Relaxed surfaces of Ca3Pd6Bi5 (Pmmn)

Miller indices refer to the conventional cell with roughly a = 13.8 Å, b = 4.6 Å, c = 10.4 Å. A slab's termination, or an adsorbate's site, needn't be the most stable one. Unless it was free, the lattice is the bulk crystal's, which may come from another functional.

A (001) slab (20 Bi, 12 Ca and 24 Pd atoms), relaxed in r2SCAN with the first 27 atoms held:
56
Lattice="4.5899 0 0 0 14.2023 0 0 0 33.184" pbc="T T F"
Ca 1.147 3.551 12.144
Ca 1.147 8.162 12.307
Ca 1.147 13.141 12.307
Pd 3.442 0.781 14.029
Pd 3.442 6.321 14.029
Pd 3.442 3.551 14.628
Bi 3.442 8.964 14.678
Bi 3.442 12.34 14.678
Bi 1.147 1.863 15.083
Bi 1.147 5.238 15.083
Pd 1.147 10.652 15.132
Pd 1.147 7.882 15.731
Pd 1.147 13.422 15.731
Ca 3.442 1.061 17.453
Ca 3.442 6.04 17.453
Ca 3.442 10.652 17.616
Bi 1.147 3.551 18.061
Bi 1.147 8.186 18.491
Bi 1.147 13.118 18.491
Pd 3.442 3.551 19.706
Pd 1.147 1.445 19.797
Pd 1.147 5.656 19.797
Pd 3.442 8.547 19.907
Pd 3.442 12.757 19.907
Pd 1.147 10.652 19.997
Bi 3.442 1.085 21.212
Bi 3.442 6.017 21.212
Bi 1.147 3.551 7.843
Ca 3.442 1.146 7.921
Ca 3.442 5.955 7.921
Ca 3.442 10.652 8.027
Bi 1.147 8.242 8.465
Bi 1.147 13.061 8.465
Pd 1.147 1.613 9.821
Pd 3.442 3.551 9.764
Pd 1.147 5.488 9.821
Pd 3.442 8.497 10.003
Pd 3.442 12.807 10.003
Pd 1.147 10.652 10.118
Bi 3.442 1.104 11.315
Bi 3.442 5.997 11.315
Bi 3.442 10.652 11.757
Bi 3.442 10.652 21.825
Ca 1.147 8.14 22.025
Ca 1.147 13.164 22.025
Ca 1.147 3.551 22.105
Pd 1.147 10.652 23.766
Pd 3.442 0.751 23.959
Pd 3.442 6.35 23.959
Pd 3.442 3.551 24.252
Pd 1.147 7.856 24.773
Pd 1.147 13.447 24.773
Bi 3.442 9.082 25.015
Bi 3.442 12.222 25.015
Bi 1.147 1.911 25.107
Bi 1.147 5.191 25.107

A (101) slab (20 Bi, 12 Ca and 24 Pd atoms), relaxed in r2SCAN with the first 28 atoms held:
56
Lattice="4.5899 0 0 0 17.3371 0 0 0 31.8861" pbc="T T F"
Bi 1.147 9.737 12.235
Pd 3.442 1.61 12.478
Ca 1.147 15.596 12.522
Ca 3.442 7.215 12.932
Pd 1.147 3.864 12.976
Bi 3.442 13.074 13.22
Pd 3.442 10.253 13.601
Bi 1.147 1.327 13.962
Pd 3.442 17.021 14.557
Pd 1.147 8.581 14.883
Bi 1.147 5.696 15.063
Ca 1.147 11.912 15.301
Ca 3.442 3.344 15.444
Pd 3.442 14.409 15.655
Bi 1.147 15.899 15.897
Pd 3.442 6.804 16.016
Bi 3.442 9.524 16.231
Bi 1.147 1.653 17.369
Pd 1.147 4.373 17.584
Bi 3.442 12.615 17.703
Pd 1.147 14.105 17.945
Ca 1.147 7.833 18.156
Ca 3.442 16.602 18.299
Bi 3.442 5.48 18.537
Pd 3.442 2.596 18.717
Pd 1.147 11.493 19.043
Bi 3.442 9.85 19.638
Pd 1.147 0.924 19.999
Bi 1.147 10.42 7.531
Pd 3.442 9.254 8.118
Bi 1.147 13.243 9.156
Bi 3.442 6.937 9.473
Pd 1.147 8.506 9.698
Pd 1.147 15.893 9.762
Ca 3.442 11.005 10.278
Bi 3.442 17.125 10.261
Ca 1.147 2.045 10.433
Pd 3.442 14.212 10.521
Pd 1.147 5.985 11.04
Bi 3.442 4.219 11.408
Pd 1.147 12.63 11.815
Bi 1.147 15.478 20.357
Ca 1.147 3.928 20.475
Pd 3.442 7.335 20.726
Ca 3.442 12.974 20.925
Pd 1.147 9.291 21.092
Bi 3.442 1.878 21.482
Pd 3.442 15.767 21.835
Pd 3.442 4.816 21.861
Bi 1.147 6.713 22.262
Ca 1.147 0.076 23.052
Ca 3.442 9.12 23.132
Bi 1.147 11.454 23.062
Pd 1.147 14.398 23.112
Pd 3.442 12.692 23.695
Bi 3.442 15.261 24.515
